Relaxed point defects in OsPSb (P21/c)

Each is one defect in a periodic cell, named by the atoms that it adds and removes. Nearby atoms may have rearranged, and its site needn't be the most stable one. Unless it was free, the lattice is the bulk crystal's, which may come from another functional.

One interstitial Sb atom (Os24P24Sb25, charge +3), loosely relaxed in r2SCAN+rVV10:
73
Lattice="-9.6884 0 5.3633 0.3692 6.3025 -10.7443 0.3692 -6.3025 -10.7443" pbc="T T T"
Sb 0.572 0.681 -17.859
Os -3.241 0.047 -17.441
P -1.164 -0.938 -16.918
P -4.141 0.918 -15.352
Sb -1.123 2.322 -15.205
Os -8.348 -0.146 -14.822
Os -2.072 -0.075 -14.796
Sb -5.834 -0.797 -14.432
Sb 0.496 -0.816 -14.434
P -3.119 -2.001 -14.096
P -5.769 2.223 -12.648
Sb -2.805 0.801 -12.457
Os -3.685 -3.071 -12.102
Os -6.588 0.036 -12.091
Os -0.3 0.043 -12.143
Os -3.658 3.216 -12.135
Sb -7.472 -2.381 -11.729
Sb -1.153 -2.375 -11.711
Sb -1.138 3.903 -11.711
P -4.503 -0.909 -11.555
P -7.46 0.845 -9.987
P -1.15 0.841 -9.997
P -1.127 -5.439 -9.939
Sb -4.463 -4.003 -9.773
Sb -4.47 2.299 -9.814
Os -5.381 -0.125 -9.463
Os -8.39 -3.338 -9.423
Os -1.954 -3.285 -9.396
Os -8.266 2.985 -9.419
Os -1.928 3.022 -9.375
Sb -2.866 -0.833 -9.083
P 0.182 -2.342 -8.969
Sb -2.784 5.457 -9.019
P -6.186 -2.299 -8.902
P -6.135 3.981 -8.871
P 0.157 3.998 -8.876
P -2.786 -4.102 -7.269
P -9.152 2.188 -7.298
P -2.847 2.231 -7.284
P -9.144 -4.084 -7.226
Sb -6.215 0.767 -7.15
Sb -6.137 -5.543 -7.09
Os -0.597 -3.238 -6.813
Os -7.04 -3.112 -6.818
Os -7.046 3.196 -6.778
Os -3.745 0.117 -6.716
Os -0.715 3.157 -6.682
Sb -4.525 -2.364 -6.357
Sb -1.487 -0.968 -6.366
Sb -4.523 3.931 -6.358
P -7.852 -0.953 -6.288
P -7.829 5.359 -6.169
P -0.192 1.078 -4.959
P -4.511 0.873 -4.578
Sb -7.811 -4.015 -4.455
Sb -7.836 2.287 -4.484
Os -8.733 -0.183 -4.288
Sb -1.851 2.732 -4.298
Os -5.299 -3.233 -4.021
Os -2.268 0.038 -4.05
Os -5.332 3.057 -4.004
Sb -6.217 -0.811 -3.637
P -3.192 -2.23 -3.514
Sb -9.286 0.849 -1.986
P -6.129 2.214 -1.864
Sb -3.15 0.793 -1.697
Os -0.621 0.06 -1.317
Os -6.852 0.077 -1.213
Sb -7.803 -2.377 -0.987
P -4.808 -0.949 -0.818
P -7.639 0.872 0.79
Os -5.664 -0.154 1.363
Sb -9.505 -1.016 1.894

One interstitial Sb atom (Os24P24Sb25, charge +5), loosely relaxed in r2SCAN+rVV10:
73
Lattice="-9.6884 0 5.3633 0.3692 6.3025 -10.7443 0.3692 -6.3025 -10.7443" pbc="T T T"
Sb 0.58 0.588 -17.844
Os -3.242 0.054 -17.443
P -1.194 -0.968 -16.881
P -4.101 0.893 -15.327
Sb -1.085 2.284 -15.165
Os -8.331 -0.154 -14.831
Os -2.025 -0.111 -14.785
Sb -5.802 -0.804 -14.414
P -2.979 -2.14 -14.152
P -5.746 2.194 -12.658
Sb -2.784 0.774 -12.455
Os -3.69 -3.088 -12.092
Os -6.565 0.028 -12.08
Os -0.25 0.039 -12.081
Os -3.648 3.203 -12.119
Sb -1.117 3.921 -11.751
Sb -7.451 -2.396 -11.719
Sb -1.135 -2.37 -11.679
P -4.486 -0.935 -11.547
P -1.099 -5.443 -9.953
P -7.432 0.881 -9.975
P -1.115 0.861 -9.97
Sb -4.527 2.31 -9.863
Sb -4.473 -3.994 -9.77
Os -1.922 -3.298 -9.388
Os -8.228 -3.249 -9.404
Os -5.345 -0.116 -9.434
Os -8.262 3.021 -9.415
Os -1.916 3.048 -9.403
Sb -2.827 -0.84 -9.078
Sb -9.116 -0.79 -9.039
Sb -2.802 5.487 -9.046
P 0.205 -2.358 -8.921
P -6.142 -2.273 -8.867
P -6.174 4.021 -8.888
P 0.167 3.996 -8.898
P -3.049 2.435 -7.495
P -2.752 -4.142 -7.295
P -9.141 2.203 -7.29
P -9.065 -4.11 -7.175
Sb -6.144 -5.537 -7.111
Sb -6.21 0.774 -7.135
Os -0.569 -3.34 -6.817
Os -7.006 -3.103 -6.752
Os -7.05 3.201 -6.77
Os -3.672 0.139 -6.717
Os -0.788 3.128 -6.664
Sb -4.49 -2.395 -6.364
Sb -4.597 4.017 -6.317
Sb -1.436 -1.172 -6.217
P -7.833 -0.949 -6.204
P -7.834 5.356 -6.194
P -1.832 1.243 -5.976
P -4.554 0.895 -4.551
Sb -7.82 2.299 -4.458
Sb -7.791 -4.023 -4.421
Os -8.689 -0.144 -4.106
Os -2.38 0.017 -4.06
Os -5.267 -3.245 -4.02
Os -5.294 3.053 -4.011
Sb -1.443 2.622 -3.942
Sb -6.163 -0.851 -3.658
P -3.179 -2.265 -3.49
Sb -9.272 0.861 -1.852
P -6.128 2.203 -1.885
Sb -3.165 0.777 -1.666
Os -6.914 0.031 -1.321
Os -0.608 0.055 -1.342
Sb -7.786 -2.428 -0.994
P -4.834 -0.954 -0.799
P -7.795 0.878 0.805
Os -5.715 -0.127 1.315
Sb -9.466 -0.829 1.74

One interstitial Sb atom (Os24P24Sb25, charge -1), loosely relaxed in r2SCAN+rVV10:
73
Lattice="-9.6884 0 5.3633 0.3692 6.3025 -10.7443 0.3692 -6.3025 -10.7443" pbc="T T T"
Sb 0.584 0.691 -17.868
Os -3.254 0.063 -17.404
P -1.162 -0.943 -16.919
P -4.124 0.952 -15.286
Sb -1.113 2.345 -15.209
Os -8.285 -0.147 -14.783
Os -2.056 -0.067 -14.792
Sb 0.489 -0.837 -14.457
Sb -5.818 -0.789 -14.403
P -3.133 -1.986 -14.105
P -5.767 2.237 -12.584
Sb -2.801 0.824 -12.454
Os -0.328 0.051 -12.191
Os -3.664 -3.072 -12.121
Os -6.598 0.042 -12.06
Os -3.588 3.246 -12.055
Sb -7.46 -2.396 -11.696
Sb -1.156 -2.38 -11.713
Sb -1.107 3.931 -11.678
P -4.495 -0.907 -11.572
P -1.169 0.829 -10.007
P -7.467 0.863 -9.975
P -1.098 -5.44 -9.886
Sb -4.444 -4.02 -9.794
Sb -4.466 2.306 -9.807
Os -8.488 -3.4 -9.476
Os -5.37 -0.129 -9.489
Os -1.946 -3.29 -9.385
Os -8.285 3.005 -9.397
Os -1.916 3.016 -9.344
Sb -2.884 -0.853 -9.086
P 0.227 -2.389 -9.014
P -6.176 -2.309 -8.974
Sb -2.763 5.458 -8.983
P -6.131 4.001 -8.868
P 0.185 4.001 -8.858
P -9.163 2.202 -7.31
P -2.867 2.218 -7.293
P -9.189 -4.114 -7.22
P -2.825 -4.056 -7.24
Sb -6.232 0.765 -7.181
Sb -6.141 -5.506 -7.108
Os -7.147 -3.096 -7.036
Os -0.584 -3.227 -6.828
Os -7.035 3.203 -6.785
Os -3.79 0.115 -6.738
Os -0.701 3.102 -6.692
P -7.874 -0.972 -6.377
Sb -1.515 -0.979 -6.437
Sb -4.679 -2.383 -6.267
Sb -4.53 3.937 -6.339
P -7.792 5.369 -6.176
P -0.349 1.09 -5.137
P -4.579 0.849 -4.579
Sb -7.657 -3.981 -4.54
Sb -7.837 2.27 -4.507
Os -8.768 -0.214 -4.38
Sb -1.88 2.727 -4.27
Os -2.382 0.049 -4.226
Os -5.353 3.046 -3.989
Os -5.196 -3.242 -3.806
Sb -6.276 -0.834 -3.576
P -3.155 -2.195 -3.522
Sb -9.134 0.818 -2.06
Sb -3.049 0.773 -1.757
P -6.11 2.197 -1.826
Os -6.812 0.075 -1.128
Os -0.562 0.065 -1.144
Sb -7.794 -2.36 -0.955
P -4.74 -0.912 -0.788
P -7.734 0.75 0.89
Os -5.605 -0.146 1.389
Sb -9.538 -0.921 1.903

One interstitial Sb atom (Os24P24Sb25, charge -3), loosely relaxed in r2SCAN+rVV10:
73
Lattice="-9.6884 0 5.3633 0.3692 6.3025 -10.7443 0.3692 -6.3025 -10.7443" pbc="T T T"
Sb 0.468 0.851 -17.923
Os -3.329 0.129 -17.47
P -1.166 -0.868 -16.969
P -4.189 0.943 -15.366
Sb -1.046 2.366 -15.277
Os -2.108 -0.058 -14.971
Os -8.375 -0.068 -14.853
Sb 0.324 -0.896 -14.488
Sb -5.831 -0.789 -14.454
P -2.84 -2.219 -14.274
P -5.93 2.295 -12.703
Sb -2.792 0.847 -12.588
Os -3.865 3.277 -12.364
Sb 0.202 2.681 -12.265
Os -3.697 -3.029 -12.164
Os -6.699 0.123 -12.21
Os -0.309 0.121 -11.84
Sb -7.483 -2.316 -11.723
Sb -1.209 -2.315 -11.691
P -4.5 -0.842 -11.696
Sb -1.698 4.257 -11.402
P -7.462 0.907 -10.126
P -1.186 -5.342 -9.939
Sb -4.34 2.387 -9.943
Sb -4.531 -3.93 -9.831
P -1.203 0.899 -9.766
Os -5.434 -0.056 -9.719
Os -8.315 -3.24 -9.368
Os -2.059 -3.198 -9.436
Os -8.183 2.944 -9.134
Os -1.894 3.053 -9.086
P -6.199 -2.182 -8.96
Sb -2.85 5.523 -8.951
P 0.108 -2.239 -8.907
Sb -2.991 -0.755 -8.925
P -6.088 4.013 -8.885
P 0.186 4.055 -8.825
P -8.135 0.785 -7.752
P -9.172 -4.036 -7.266
P -2.909 -4.012 -7.302
Sb -5.705 0.99 -7.333
Sb -6.179 -5.452 -7.15
Sb 0.175 0.82 -7.059
P -2.77 2.258 -7.094
Os -0.828 -3.036 -6.952
Os -7.056 -2.979 -6.794
Os -6.882 3.298 -6.684
Os -0.639 3.271 -6.641
Os -3.515 0.1 -6.445
Sb -4.512 -2.294 -6.338
Sb -4.447 3.997 -6.272
P -1.467 -0.913 -6.192
P -7.848 5.45 -6.183
P -7.911 -0.976 -6.051
Sb -7.888 -3.936 -4.464
P -4.481 0.882 -4.464
Sb -7.791 2.35 -4.359
Sb -1.504 2.325 -4.38
Os -5.408 -3.218 -4.111
Os -8.681 -0.086 -4.033
Os -2.304 -0.125 -3.982
Os -5.315 3.063 -3.974
P -3.178 -2.297 -3.568
Sb -6.196 -0.805 -3.603
P -6.191 2.258 -1.863
Sb -3.223 0.844 -1.76
Os -7.045 0.086 -1.283
Os -0.707 0.13 -1.285
Sb -8.041 -2.379 -0.873
P -4.955 -0.902 -0.878
P -7.854 0.894 0.832
Os -5.73 -0.085 1.28
Sb -9.516 -0.845 1.776

One interstitial Sb atom (Os24P24Sb25, charge +4, atomic moments summing to 0.8 μB), loosely relaxed in r2SCAN+rVV10:
73
Lattice="-9.6884 0 5.3633 0.3692 6.3025 -10.7443 0.3692 -6.3025 -10.7443" pbc="T T T"
Sb 0.568 0.672 -17.856
Os -3.247 0.049 -17.449
P -1.173 -0.934 -16.918
P -4.136 0.915 -15.357
Sb -1.119 2.314 -15.195
Os -8.348 -0.142 -14.824
Os -2.068 -0.076 -14.79
Sb -5.833 -0.792 -14.436
P -3.12 -1.993 -14.088
P -5.765 2.22 -12.656
Sb -2.803 0.801 -12.455
Os -3.69 -3.071 -12.103
Os -6.588 0.038 -12.092
Os -0.286 0.039 -12.113
Os -3.664 3.215 -12.133
Sb -7.474 -2.379 -11.735
Sb -1.15 -2.378 -11.705
Sb -1.142 3.904 -11.708
P -4.505 -0.911 -11.553
P -7.455 0.843 -9.986
P -1.137 0.848 -9.996
P -1.127 -5.437 -9.94
Sb -4.467 -3.997 -9.778
Sb -4.468 2.296 -9.813
Os -5.377 -0.125 -9.46
Os -8.388 -3.339 -9.427
Os -1.948 -3.282 -9.391
Os -8.262 2.978 -9.419
Os -1.925 3.026 -9.373
Sb -9.188 -0.816 -9.061
Sb -2.857 -0.833 -9.083
Sb -2.794 5.461 -9.028
P -6.187 -2.294 -8.901
P 0.186 -2.343 -8.94
P -6.137 3.973 -8.879
P 0.159 4.006 -8.874
P -2.787 -4.107 -7.273
P -9.147 2.188 -7.286
P -2.852 2.237 -7.29
P -9.145 -4.085 -7.226
Sb -6.145 -5.545 -7.101
Sb -6.213 0.762 -7.147
Os -0.604 -3.25 -6.807
Os -7.043 -3.114 -6.815
Os -7.049 3.194 -6.777
Os -3.73 0.121 -6.723
Os -0.722 3.162 -6.682
Sb -4.521 -2.371 -6.373
Sb -4.523 3.936 -6.369
P -7.856 -0.957 -6.261
Sb -1.503 -0.997 -6.326
P -7.83 5.359 -6.17
P -0.203 1.06 -4.91
P -4.489 0.895 -4.595
Sb -7.81 -4.011 -4.45
Sb -7.827 2.301 -4.472
Sb -1.854 2.744 -4.298
Os -8.693 -0.173 -4.203
Os -5.285 -3.234 -4.033
Os -2.274 0.038 -4.036
Os -5.319 3.067 -4.016
Sb -6.154 -0.817 -3.672
P -3.184 -2.235 -3.507
Sb -9.343 0.871 -1.971
P -6.133 2.221 -1.891
Sb -3.156 0.795 -1.689
Os -6.893 0.062 -1.308
Os -0.625 0.06 -1.317
Sb -7.808 -2.39 -0.996
P -4.825 -0.947 -0.826
P -7.639 0.882 0.74
Os -5.691 -0.151 1.326
Sb -9.503 -1.033 1.91

One interstitial P atom (Os24P25Sb24, charge +1), loosely relaxed in r2SCAN+rVV10:
73
Lattice="-9.6884 0 5.3633 0.3692 6.3025 -10.7443 0.3692 -6.3025 -10.7443" pbc="T T T"
Sb 0.546 0.816 -17.918
Os -3.278 0.092 -17.503
P -1.154 -0.876 -16.988
P -4.336 0.748 -15.507
Sb -0.654 2.265 -15.439
Os -2.108 0.016 -14.965
Os -8.336 -0.084 -14.837
P -2.823 -2.215 -14.264
Sb -5.888 -0.871 -14.348
Sb 0.438 -0.767 -14.29
P -2.866 2.138 -14.243
P -5.848 2.27 -12.564
Sb -2.672 0.567 -12.28
Os -3.626 3.197 -12.198
Os -3.667 -3.045 -12.14
Os -6.621 0.093 -12.037
Os -0.136 0.108 -11.857
Sb -7.492 -2.349 -11.685
Sb -1.089 -2.338 -11.705
Sb -1.089 3.95 -11.658
P -4.578 -0.964 -11.527
P -1.146 -5.393 -9.983
Sb -4.492 -3.958 -9.814
P -7.442 0.875 -9.834
P -1.073 0.903 -9.833
Sb -4.435 2.333 -9.776
Os -1.994 -3.239 -9.475
Os -8.298 -3.217 -9.365
Os -5.327 -0.095 -9.426
Os -1.924 3.064 -9.35
Os -8.134 3.04 -9.129
Sb -2.809 5.498 -9.058
Sb -2.807 -0.807 -9.017
P -6.179 -2.25 -8.881
P 0.184 -2.245 -8.927
P 0.185 4.049 -8.859
P -6.084 4.051 -8.833
P -9.127 -4.057 -7.264
P -2.858 -4.043 -7.339
Sb -6.202 -5.5 -7.171
P -2.781 2.253 -7.24
Sb -6.115 0.813 -7.076
Sb 0.204 0.81 -7.086
P -9.083 2.244 -7.128
Os -0.789 -3.046 -6.993
Os -7.017 -3.067 -6.76
Os -3.605 0.092 -6.683
Os -0.682 3.25 -6.737
Os -6.949 3.246 -6.643
Sb -4.506 -2.342 -6.393
P -1.502 -0.899 -6.255
Sb -4.463 3.953 -6.349
P -7.773 -0.897 -6.169
P -7.826 5.392 -6.17
P -4.453 0.922 -4.578
Sb -7.847 -3.955 -4.445
Sb -7.801 2.335 -4.377
Sb -1.481 2.395 -4.415
Os -2.324 -0.073 -4.076
Os -5.27 -3.255 -4.018
Os -8.64 -0.099 -4.005
Os -5.273 3.07 -3.993
Sb -6.169 -0.778 -3.63
P -3.27 -1.982 -3.45
P -6.151 2.238 -1.878
Sb -3.136 0.821 -1.727
Os -6.97 0.063 -1.29
Os -0.63 0.084 -1.325
Sb -7.981 -2.371 -0.861
P -4.867 -0.907 -0.813
P -7.835 0.913 0.8
Os -5.706 -0.09 1.293
Sb -9.472 -0.828 1.749

One interstitial P atom (Os24P25Sb24, charge +3), loosely relaxed in r2SCAN+rVV10:
73
Lattice="-9.6884 0 5.3633 0.3692 6.3025 -10.7443 0.3692 -6.3025 -10.7443" pbc="T T T"
Sb 0.567 0.789 -17.888
Os -3.268 0.094 -17.505
P -1.16 -0.89 -16.98
P -4.358 0.748 -15.534
Sb -0.8 2.145 -15.345
Os -2.145 -0.024 -14.954
Os -8.349 -0.084 -14.83
Sb -5.89 -0.875 -14.375
P -2.837 -2.234 -14.259
Sb 0.432 -0.783 -14.289
P -2.949 2.105 -14.184
P -5.813 2.235 -12.599
Sb -2.662 0.533 -12.256
Os -3.625 3.204 -12.186
Os -3.658 -3.05 -12.122
Os -6.599 0.075 -12.062
Os -0.12 0.107 -11.858
Sb -7.49 -2.356 -11.691
Sb -1.081 -2.346 -11.678
Sb -1.086 3.953 -11.672
P -4.576 -0.974 -11.516
P -1.135 -5.39 -9.956
P -7.459 0.857 -9.896
Sb -4.474 -3.952 -9.794
P -1.066 0.916 -9.84
Sb -4.449 2.331 -9.782
Os -8.296 -3.217 -9.366
Os -1.944 -3.223 -9.386
Os -5.34 -0.096 -9.432
Os -1.931 3.072 -9.37
Os -8.235 3.071 -9.346
Sb -2.811 5.502 -9.059
Sb -2.795 -0.793 -9.006
P -6.183 -2.248 -8.877
P 0.188 -2.232 -8.867
P -6.128 4.053 -8.868
P 0.172 4.052 -8.867
P -9.117 -4.055 -7.26
P -2.801 -4.042 -7.295
P -2.782 2.259 -7.25
Sb -6.205 -5.496 -7.171
P -9.09 2.236 -7.178
Sb -6.123 0.807 -7.092
Sb 0.214 0.824 -7.07
Os -0.67 -3.052 -6.792
Os -7.007 -3.068 -6.741
Os -3.588 0.097 -6.685
Os -6.999 3.24 -6.735
Os -0.687 3.251 -6.739
Sb -4.485 -2.336 -6.387
Sb -4.484 3.95 -6.368
P -7.765 -0.901 -6.15
P -1.481 -0.872 -6.204
P -7.838 5.396 -6.194
P -4.452 0.933 -4.596
Sb -7.86 -3.953 -4.436
Sb -7.809 2.345 -4.403
Sb -1.488 2.402 -4.412
Os -2.341 -0.062 -4.063
Os -5.285 -3.239 -4.026
Os -8.652 -0.085 -3.983
Os -5.284 3.072 -4.015
Sb -6.16 -0.749 -3.659
P -3.294 -1.97 -3.442
P -6.137 2.254 -1.88
Sb -3.129 0.829 -1.711
Os -6.933 0.075 -1.311
Os -0.621 0.086 -1.33
Sb -7.826 -2.333 -0.947
P -4.839 -0.89 -0.799
P -7.828 0.922 0.785
Os -5.716 -0.086 1.299
Sb -9.489 -0.797 1.725

One interstitial P atom (Os24P25Sb24, charge -1), loosely relaxed in r2SCAN+rVV10:
73
Lattice="-9.6884 0 5.3633 0.3692 6.3025 -10.7443 0.3692 -6.3025 -10.7443" pbc="T T T"
Os -3.231 0.065 -17.566
P -1.05 -0.852 -17.009
P -4.114 0.807 -15.486
Sb -1.107 2.309 -15.212
Os -8.408 -0.092 -15.018
Os -2.047 -0.102 -14.997
Sb -5.962 -0.855 -14.415
P -2.805 -2.237 -14.311
Sb 0.457 -0.803 -14.338
P -5.021 1.451 -13.287
Sb -8.971 0.788 -12.574
Sb -2.645 0.742 -12.54
Os -3.722 3.235 -12.316
Os -3.618 -3.043 -12.136
Os -0.138 0.098 -11.928
Os -6.449 0.177 -11.844
Sb -7.431 -2.299 -11.69
Sb -1.084 -2.337 -11.718
Sb -1.221 3.935 -11.707
P -5.898 2.477 -11.626
P -4.379 -0.909 -11.463
P -1.149 -5.393 -10
P -1.062 0.916 -9.883
Sb -4.448 -3.963 -9.827
P -7.476 0.839 -9.791
Sb -4.38 2.326 -9.65
Os -8.269 -3.217 -9.394
Os -1.924 -3.231 -9.413
Os -5.281 -0.116 -9.346
Os -8.295 3.061 -9.304
Os -1.864 3.064 -9.295
Sb -2.785 5.49 -9.096
Sb -2.753 -0.795 -9.012
P -6.146 -2.259 -8.869
P 0.191 -2.258 -8.904
P -6.163 4.044 -8.855
P 0.201 4.073 -8.926
P -9.121 -4.064 -7.29
P -2.765 -4.085 -7.328
Sb -6.139 -5.513 -7.169
P -9.124 2.272 -7.193
P -2.744 2.263 -7.21
Sb -6.114 0.8 -7.053
Sb 0.21 0.839 -7.109
Os -7 -3.08 -6.783
Os -0.662 -3.088 -6.799
Os -0.609 3.27 -6.756
Os -3.574 0.086 -6.689
Os -7 3.246 -6.735
Sb -4.449 -2.364 -6.424
Sb -4.47 3.957 -6.352
P -7.851 5.407 -6.268
P -7.782 -0.925 -6.173
P -1.479 -0.905 -6.205
P -4.459 0.902 -4.574
Sb -7.819 -3.963 -4.448
Sb -7.802 2.341 -4.415
Sb -1.465 2.356 -4.448
Os -5.287 -3.246 -4.156
Os -2.344 -0.08 -4.099
Os -8.647 -0.092 -4.02
Os -5.289 3.077 -4
Sb -6.151 -0.823 -3.673
P -3.158 -2.262 -3.592
P -6.113 2.287 -1.887
Sb -3.141 0.825 -1.782
Os -0.67 0.088 -1.393
Os -6.953 0.121 -1.339
Sb -8.031 -2.141 -0.881
P -4.835 -0.87 -0.896
P -7.813 0.923 0.791
Os -5.702 -0.106 1.249
Sb -9.524 -0.802 1.717

One interstitial P atom (Os24P25Sb24, charge -3), loosely relaxed in r2SCAN+rVV10:
73
Lattice="-9.6884 0 5.3633 0.3692 6.3025 -10.7443 0.3692 -6.3025 -10.7443" pbc="T T T"
Os -3.234 0.066 -17.567
P -1.042 -0.845 -17.014
P -4.082 0.822 -15.482
Sb -0.95 2.349 -15.301
Os -8.409 -0.083 -15.022
Os -2.017 -0.086 -15.002
Sb -5.965 -0.851 -14.402
P -2.795 -2.222 -14.311
Sb 0.471 -0.79 -14.331
P -5.039 1.449 -13.283
Sb -8.982 0.82 -12.592
Sb -2.644 0.761 -12.564
Os -3.731 3.241 -12.327
Os -3.627 -3.04 -12.156
Os -0.153 0.1 -11.922
Os -6.464 0.197 -11.821
Sb -7.434 -2.29 -11.688
Sb -1.089 -2.336 -11.738
Sb -1.231 3.929 -11.695
P -5.927 2.513 -11.639
P -4.385 -0.897 -11.47
P -1.158 -5.393 -10.022
P -1.067 0.911 -9.875
Sb -4.465 -3.962 -9.845
P -7.462 0.87 -9.749
Sb -4.376 2.331 -9.661
Os -1.972 -3.242 -9.495
Os -8.271 -3.219 -9.396
Os -5.275 -0.111 -9.338
Os -1.858 3.059 -9.276
Os -8.182 3.052 -9.107
Sb -2.779 5.492 -9.095
P 0.188 -2.262 -8.95
Sb -2.764 -0.805 -9.026
P -6.147 -2.256 -8.874
P 0.206 4.079 -8.914
P -6.111 4.049 -8.81
P -2.812 -4.079 -7.367
P -9.129 -4.066 -7.299
Sb -6.137 -5.514 -7.168
P -2.746 2.26 -7.208
Sb 0.203 0.826 -7.117
P -9.115 2.273 -7.138
Os -0.774 -3.06 -6.992
Sb -6.108 0.808 -7.041
Os -7.006 -3.08 -6.794
Os -0.604 3.27 -6.751
Os -3.591 0.084 -6.691
Os -6.949 3.257 -6.646
Sb -4.462 -2.365 -6.436
P -1.5 -0.928 -6.26
Sb -4.447 3.961 -6.333
P -7.785 -0.918 -6.179
P -7.84 5.408 -6.242
P -4.456 0.887 -4.56
Sb -7.82 -3.959 -4.459
Sb -1.461 2.348 -4.452
Sb -7.801 2.339 -4.386
Os -5.276 -3.253 -4.164
Os -2.321 -0.1 -4.118
Os -8.64 -0.099 -4.036
Os -5.281 3.071 -3.981
P -3.112 -2.304 -3.617
Sb -6.16 -0.844 -3.647
P -6.13 2.267 -1.883
Sb -3.146 0.82 -1.805
Os -0.684 0.084 -1.393
Os -6.985 0.098 -1.314
P -4.856 -0.871 -0.905
Sb -8.159 -2.204 -0.786
P -7.818 0.911 0.802
Os -5.689 -0.106 1.25
Sb -9.501 -0.831 1.745

Os in place of one Sb atom (Os25P24Sb23, charge +1, atomic moments summing to 1.9 μB), loosely relaxed in r2SCAN+rVV10:
72
Lattice="-9.6884 0 5.3633 0.3692 6.3025 -10.7443 0.3692 -6.3025 -10.7443" pbc="T T T"
Sb 0.564 0.782 -17.845
Os -3.233 0.084 -17.457
P -1.136 -0.912 -16.928
P -4.096 0.919 -15.338
Sb -1.127 2.349 -15.167
Os -8.332 -0.095 -14.817
Os -2.003 -0.078 -14.807
Sb -5.788 -0.782 -14.419
P -2.818 -2.248 -14.252
P -5.775 2.25 -12.615
Sb -2.779 0.801 -12.471
Os -3.669 -3.07 -12.126
Os -6.578 0.077 -12.083
Os -3.666 3.237 -12.122
Os -0.241 0.084 -12.044
Sb -7.462 -2.359 -11.729
Sb -1.13 -2.349 -11.712
Sb -1.127 3.953 -11.711
P -4.478 -0.904 -11.558
P -1.119 -5.406 -9.956
P -7.451 0.902 -9.957
P -1.085 0.897 -9.927
Sb -4.478 -3.948 -9.801
Sb -4.466 2.349 -9.788
Os -8.269 -3.227 -9.401
Os -1.941 -3.23 -9.385
Os -5.353 -0.08 -9.43
Os -8.276 3.071 -9.401
Os -1.928 3.071 -9.383
Sb -9.143 -0.794 -9.022
Sb -2.805 -0.798 -9.024
Sb -2.825 5.501 -9.049
P 0.175 -2.276 -8.863
P -6.172 -2.248 -8.88
P 0.174 4.044 -8.873
P -6.173 4.051 -8.895
P -9.126 -4.052 -7.274
P -2.787 -4.06 -7.259
P -9.126 2.247 -7.266
P -2.793 2.249 -7.26
Sb -6.145 -5.507 -7.12
Sb -6.134 0.805 -7.102
Sb 0.184 0.79 -7.082
Os -0.685 -3.084 -6.752
Os -7.026 3.228 -6.758
Os -7.021 -3.069 -6.743
Os -3.599 0.079 -6.701
Os -0.682 3.224 -6.747
Sb -4.486 3.953 -6.356
Sb -4.493 -2.345 -6.348
P -1.508 -0.916 -6.182
P -7.838 5.396 -6.201
P -7.799 -0.918 -6.138
P -4.515 0.839 -4.559
Sb -7.842 -3.965 -4.428
Sb -7.815 2.345 -4.427
Sb -1.493 2.353 -4.416
Os -2.362 -0.084 -4.061
Os -5.359 -3.084 -3.974
Os -8.591 -0.128 -4.031
Os -5.293 3.079 -4.025
Os -6.071 -0.705 -3.768
P -3.184 -2.232 -3.488
P -6.128 2.249 -1.92
Sb -3.153 0.81 -1.742
Os -6.914 0.032 -1.47
Os -0.615 0.082 -1.337
Sb -7.837 -2.366 -1.004
P -4.851 -0.903 -0.854
P -7.828 0.905 0.753
Os -5.743 -0.076 1.273
Sb -9.52 -0.8 1.69

Os in place of one Sb atom (Os25P24Sb23, charge +3), loosely relaxed in r2SCAN+rVV10:
72
Lattice="-9.6884 0 5.3633 0.3692 6.3025 -10.7443 0.3692 -6.3025 -10.7443" pbc="T T T"
Sb 0.559 0.775 -17.838
Os -3.232 0.082 -17.443
P -1.137 -0.923 -16.915
P -4.088 0.915 -15.333
Sb -1.127 2.34 -15.155
Os -8.331 -0.101 -14.813
Os -2.004 -0.083 -14.797
Sb -5.786 -0.783 -14.413
P -2.818 -2.251 -14.241
P -5.781 2.254 -12.602
Sb -2.776 0.796 -12.463
Os -3.663 -3.07 -12.118
Os -6.581 0.082 -12.081
Os -3.665 3.237 -12.132
Os -0.229 0.08 -12.021
Sb -7.46 -2.361 -11.723
Sb -1.124 -2.351 -11.702
Sb -1.121 3.955 -11.7
P -4.481 -0.904 -11.554
P -1.123 -5.411 -9.951
P -7.453 0.902 -9.953
P -1.085 0.894 -9.922
Sb -4.478 -3.953 -9.788
Sb -4.462 2.347 -9.785
Os -8.266 -3.231 -9.398
Os -1.937 -3.229 -9.372
Os -5.35 -0.079 -9.432
Os -8.277 3.068 -9.386
Os -1.923 3.063 -9.377
Sb -9.145 -0.794 -9.022
Sb -2.81 -0.802 -9.019
Sb -2.816 5.497 -9.029
P -6.17 -2.247 -8.88
P -6.171 4.044 -8.883
P 0.172 4.042 -8.859
P 0.148 -2.274 -8.837
P -9.121 -4.053 -7.27
P -9.128 2.248 -7.251
P -2.793 2.247 -7.255
P -2.784 -4.067 -7.247
Sb -6.142 -5.508 -7.109
Sb -6.129 0.816 -7.113
Sb 0.182 0.78 -7.059
Os -7.016 -3.067 -6.74
Os -0.689 -3.086 -6.735
Os -3.602 0.077 -6.693
Os -7.024 3.228 -6.746
Os -0.681 3.215 -6.742
Sb -4.494 -2.347 -6.348
Sb -4.483 3.951 -6.347
P -7.798 -0.92 -6.173
P -1.519 -0.926 -6.168
P -7.84 5.393 -6.193
P -4.497 0.852 -4.582
Sb -7.845 -3.968 -4.428
Sb -7.82 2.348 -4.422
Sb -1.491 2.352 -4.402
Os -2.388 -0.088 -4.052
Os -8.545 -0.173 -4.015
Os -5.295 3.065 -4.017
Os -5.411 -2.986 -3.932
Os -6.11 -0.672 -3.747
P -3.173 -2.238 -3.471
P -6.112 2.258 -1.906
Sb -3.144 0.815 -1.726
Os -6.876 0.006 -1.516
Os -0.61 0.087 -1.329
Sb -7.851 -2.373 -0.978
P -4.819 -0.91 -0.81
P -7.824 0.903 0.764
Os -5.749 -0.085 1.274
Sb -9.531 -0.804 1.698
